Cd4FeOTe4 (I-4)

Cd4FeOTe4 was built from Cd4FeOSe4 (I-4; itself a constructed crystal) by replacing Se by Te.

We optimised the atoms and lattice with plane-wave r2SCAN in VASP, keeping the symmetry. For comparison we relaxed it with PBEsol (VASP) and the machine-learned potential SevenNet-l3i5.

Computing times, on virtual CPUs of a shared Intel Xeon server
Method | k-points | One run
r2SCAN (VASP) | 6×6×6 | not given
r2SCAN (GPAW) | 6×6×6 | 12 min on 8 CPUs
PBEsol (VASP) | 6×6×6 | not given
SCAN+rVV10 (VASP) | 6×6×6 | not given
HSE06 (VASP) | 4×4×4 | not given
SevenNet-l3i5 | n/a | under 1 s on 1 CPU
PBEsol+DMFT (w2dynamics) | 6×6×6 | not given
One run is the wall time to compute the 10-atom cell from scratch, at fixed geometry with those k-points, plus any analysis of its bands, orbitals and charges, which differs between methods. DMFT's k-points and times are for primitive cells, which can have fewer atoms, and one run covers its bands and all the iterations of its loop.

The density of states is a broadened average over interpolated bands, and can be 20% or more from the value at the Fermi level itself. The spins were started parallel, and another order may lie lower. The k-mesh alone can make changes of about 3% in the density of states, so its trend here is hardly resolved. A review of the runs doubts the density of states and band gap from r2SCAN (VASP) and SCAN+rVV10 (VASP), as the run may have ended in a false, metastable or unconverged electronic or spin state.

The crystal is tetragonal, I-4 (No. 82), with a = 9.701 Å, c = 6.182 Å. Its sites are O 2d (1/2, 0, 1/4); Fe 2a (0, 0, 0); Te 8g (0.298, 0.405, 0.263); Cd 8g (0.416, 0.173, 0.051).

At 0 K, SevenNet-l3i5 finds no imaginary vibration in a supercell of 80 atoms.

Formation energy (eV/atom): r2SCAN gives −0.507, PBEsol gives −0.315
Spin moment per atom (μB): r2SCAN gives 0.40, PBEsol gives 0.40
Volume per atom (Å³): r2SCAN gives 29.09, PBEsol gives 28.13, SevenNet-l3i5 gives 30.03
Bulk modulus (GPa): SevenNet-l3i5 gives 35
Density of states within 0.4 eV of E_F (states/eV per atom): r2SCAN gives 0.27, PBEsol gives 0.35

It has no band gap in r2SCAN, and the states at the Fermi level are mainly Fe d. Dynamical mean-field theory (PBEsol+DMFT in w2dynamics; U = 7.2 eV and J = 0.82 eV on Fe d; a static U of 8 eV on O p and 2 eV on Te p) describes the paramagnet at 600 K. Such results depend on U and J, and some true Mott insulators stay metals. The paramagnet is a bad metal, in which d electrons of Fe scatter too strongly to form quasiparticles, so it has no mass enhancement. It has unscreened d moments of up to 3.1 μB.